Relaxed structures: Fm-3m Cs2TeBr6(100) on F-43m GaAs(100)

1 cell of Cs2TeBr6(100) on 4 of GaAs(100), with [011] along [01-1]; the film is strained by +3.9% and +3.9% in the plane and −3.8% along its normal. The learned potential PET-MAD placed the film on the substrate, for up to three pairs of terminations. DFT then relaxed up to 6 Å on each side of the interface, with the rest of the substrate held and the rest of the film rigid, and the same atoms of each slab alone.

The interface (32 As, 24 Br, 8 Cs, 32 Ga and 4 Te atoms), relaxed in r2SCAN+rVV10:
100
Lattice="0 7.9899 0 -7.9899 0 0 0 0 57.6" pbc="T T F"
Ga 0.001 -0.001 6.767
Ga -3.994 3.994 6.767
As -3.998 1.708 6.861
As -0.006 2.286 6.862
As -0.003 5.703 6.861
As -4.001 6.281 6.862
Ga -5.996 1.995 8.369
Ga -2.002 1.996 8.368
Ga -5.997 5.991 8.368
Ga -2.001 5.99 8.369
As -5.991 3.991 9.816
As -2 3.992 9.817
As -5.995 7.987 9.817
As -1.996 7.986 9.816
Ga -3.995 0 11.224
Ga 0 0 11.224
Ga -3.995 3.995 11.224
Ga 0 3.995 11.224
As -3.995 1.998 12.637
As 0 1.998 12.637
As -3.995 5.992 12.637
As 0 5.992 12.637
Ga -5.992 1.998 14.049
Ga -1.998 1.998 14.049
Ga -5.992 5.992 14.049
Ga -1.998 5.992 14.049
As -5.992 0 15.462
As -1.998 0 15.462
As -5.992 3.995 15.462
As -1.998 3.995 15.462
Ga -3.995 0 16.874
Ga 0 0 16.874
Ga -3.995 3.995 16.874
Ga 0 3.995 16.874
As -3.995 1.998 18.286
As 0 1.998 18.286
As -3.995 5.992 18.286
As 0 5.992 18.286
Ga -5.992 1.998 19.699
Ga -1.998 1.998 19.699
Ga -5.992 5.992 19.699
Ga -1.998 5.992 19.699
As -5.992 0 21.111
As -1.998 0 21.111
As -5.992 3.995 21.111
As -1.998 3.995 21.111
Ga -3.995 3.993 22.536
Ga 0 4.002 22.524
Ga -3.995 7.981 22.53
Ga 0 7.986 22.535
As -3.996 1.986 23.94
As -0.001 2.007 23.931
As -3.995 5.991 23.963
As 0 5.986 23.952
Ga -6.009 2.018 25.368
Ga -1.983 2.019 25.368
Ga -6.004 5.979 25.403
Ga -1.987 5.98 25.403
As -6.295 0.017 26.906
As -1.695 0.018 26.905
Ga -3.995 0.082 26.92
As -5.71 3.964 26.884
As -2.283 3.965 26.884
Ga -0.002 4.116 27.399
Br -0.005 5.712 29.504
Cs -4.009 5.433 29.907
Br -6.077 3.446 32.269
Br -1.942 3.446 32.265
Te -0.014 5.366 32.331
Br -6.064 7.272 32.436
Br -1.956 7.272 32.431
Br -4.011 1.379 34.815
Cs -0.018 1.374 34.849
Cs -4.01 5.315 34.916
Br -0.018 5.276 34.973
Te -4.013 1.352 37.514
Br -5.944 3.284 37.513
Br -2.081 3.284 37.514
Br -5.945 7.409 37.514
Br -2.08 7.409 37.514
Br -0.018 5.346 40.044
Cs -0.018 1.352 40.13
Cs -4.013 5.347 40.13
Br -4.014 1.352 40.217
Br -6.075 3.415 42.747
Br -1.95 3.414 42.747
Te -0.018 5.346 42.747
Br -6.076 7.279 42.747
Br -1.95 7.279 42.746
Br -4.012 1.339 45.345
Cs -0.015 1.346 45.327
Cs -4.008 5.336 45.419
Br -0.018 5.349 45.454
Te -4.013 1.344 48.047
Br -5.95 3.26 47.987
Br -2.075 3.262 47.989
Br -5.948 7.421 47.999
Br -2.07 7.424 47.998
Cs -0.019 1.353 50.275
Br -4.017 1.357 50.784

The strained slab of Fm-3m Cs2TeBr6(100) alone (24 Br, 8 Cs and 4 Te atoms), relaxed in r2SCAN+rVV10:
36
Lattice="0 7.9899 0 -7.9899 0 0 0 0 34.56" pbc="T T F"
Br -0.015 5.33 6.628
Cs -4.018 5.322 7.134
Br -6.075 3.413 9.421
Br -1.962 3.414 9.417
Te -0.021 5.329 9.363
Br -6.069 7.237 9.42
Br -1.959 7.243 9.412
Br -4.022 1.335 11.951
Cs -0.022 1.331 11.987
Cs -4.013 5.325 12.083
Br -0.023 5.33 12.063
Te -4.023 1.335 14.662
Br -5.955 3.268 14.662
Br -2.091 3.268 14.662
Br -5.955 7.393 14.662
Br -2.09 7.393 14.663
Br -0.028 5.33 17.192
Cs -0.028 1.336 17.278
Cs -4.023 5.331 17.279
Br -4.024 1.336 17.365
Br -6.085 3.398 19.895
Br -1.96 3.398 19.895
Te -0.028 5.33 19.895
Br -6.086 7.263 19.895
Br -1.96 7.263 19.895
Br -4.022 1.323 22.493
Cs -0.026 1.33 22.475
Cs -4.018 5.32 22.567
Br -0.028 5.333 22.603
Br -5.96 3.244 25.136
Br -2.085 3.246 25.137
Br -5.959 7.405 25.148
Br -2.08 7.408 25.146
Te -4.023 1.328 25.195
Cs -0.029 1.338 27.424
Br -4.028 1.341 27.932

The interface (32 As, 24 Br, 8 Cs, 32 Ga and 4 Te atoms), relaxed in r2SCAN+rVV10:
100
Lattice="0 7.9899 0 -7.9899 0 0 0 0 60.48" pbc="T T F"
As -3.993 1.977 6.964
As -7.988 5.972 6.964
Ga -5.493 1.994 8.749
Ga -1.498 5.989 8.749
Ga -2.501 1.994 8.756
Ga -6.496 5.989 8.756
As -5.992 3.991 10.077
As -1.999 3.994 10.075
As -5.993 7.989 10.075
As -1.997 7.986 10.077
Ga 0 0.022 11.509
Ga -3.995 4.017 11.509
Ga -0.001 3.974 11.508
Ga -3.996 7.969 11.508
As -3.995 1.998 12.923
As 0 1.998 12.923
As -3.995 5.992 12.923
As 0 5.992 12.923
Ga -5.992 1.998 14.336
Ga -1.998 1.998 14.336
Ga -5.992 5.992 14.336
Ga -1.998 5.992 14.336
As -5.992 0 15.748
As -1.998 0 15.748
As -5.992 3.995 15.748
As -1.998 3.995 15.748
Ga -3.995 0 17.161
Ga 0 0 17.161
Ga -3.995 3.995 17.161
Ga 0 3.995 17.161
As -3.995 1.998 18.573
As 0 1.998 18.573
As -3.995 5.992 18.573
As 0 5.992 18.573
Ga -5.992 1.998 19.985
Ga -1.998 1.998 19.985
Ga -5.992 5.992 19.985
Ga -1.998 5.992 19.985
As -5.992 0 21.398
As -1.998 0 21.398
As -5.992 3.995 21.398
As -1.998 3.995 21.398
Ga -3.995 0 22.81
Ga 0 0 22.81
Ga -3.995 3.995 22.81
Ga 0 3.995 22.81
As -7.968 1.989 24.239
As -3.988 1.992 24.221
As -4.032 6 24.238
As -0.003 5.997 24.223
Ga -1.999 1.967 25.633
Ga -2.005 6.017 25.613
Ga -5.954 1.985 25.672
Ga -6.037 5.998 25.693
As -1.992 4.001 26.985
As -5.981 3.981 27.128
As -2 7.976 27.088
As -5.989 0.007 27.167
Ga -0.06 3.521 28.39
Ga -3.914 4.469 28.406
Ga -0.035 0.513 28.478
Ga -3.96 7.447 28.483
As -0.617 2.067 30.119
As -3.561 5.913 30.193
Br -6.157 7.88 32.16
Cs -6.127 3.91 32.685
Te -6.153 7.886 34.914
Br -4.227 1.832 34.959
Br -0.087 1.833 34.953
Br -0.084 5.944 34.961
Br -4.219 5.952 34.969
Br -2.156 3.883 37.464
Cs -2.156 7.881 37.515
Cs -6.154 3.885 37.587
Br -6.156 7.888 37.608
Br -4.09 1.953 40.169
Br -0.226 1.952 40.169
Te -2.158 3.885 40.169
Br -4.09 5.816 40.169
Br -0.225 5.817 40.169
Br -6.152 7.88 42.699
Cs -6.153 3.885 42.785
Cs -2.158 7.88 42.785
Br -2.159 3.886 42.872
Br -4.22 1.822 45.402
Br -0.095 1.821 45.401
Br -4.221 5.947 45.402
Br -0.095 5.948 45.402
Te -6.153 7.88 45.402
Br -2.146 3.884 48
Cs -2.152 7.877 47.982
Cs -6.142 3.88 48.074
Br -6.155 7.88 48.109
Br -4.068 1.946 50.644
Br -4.066 5.822 50.643
Br -0.24 1.942 50.653
Te -2.15 3.885 50.702
Br -0.237 5.82 50.654
Cs -2.16 7.881 52.93
Br -2.163 3.889 53.439
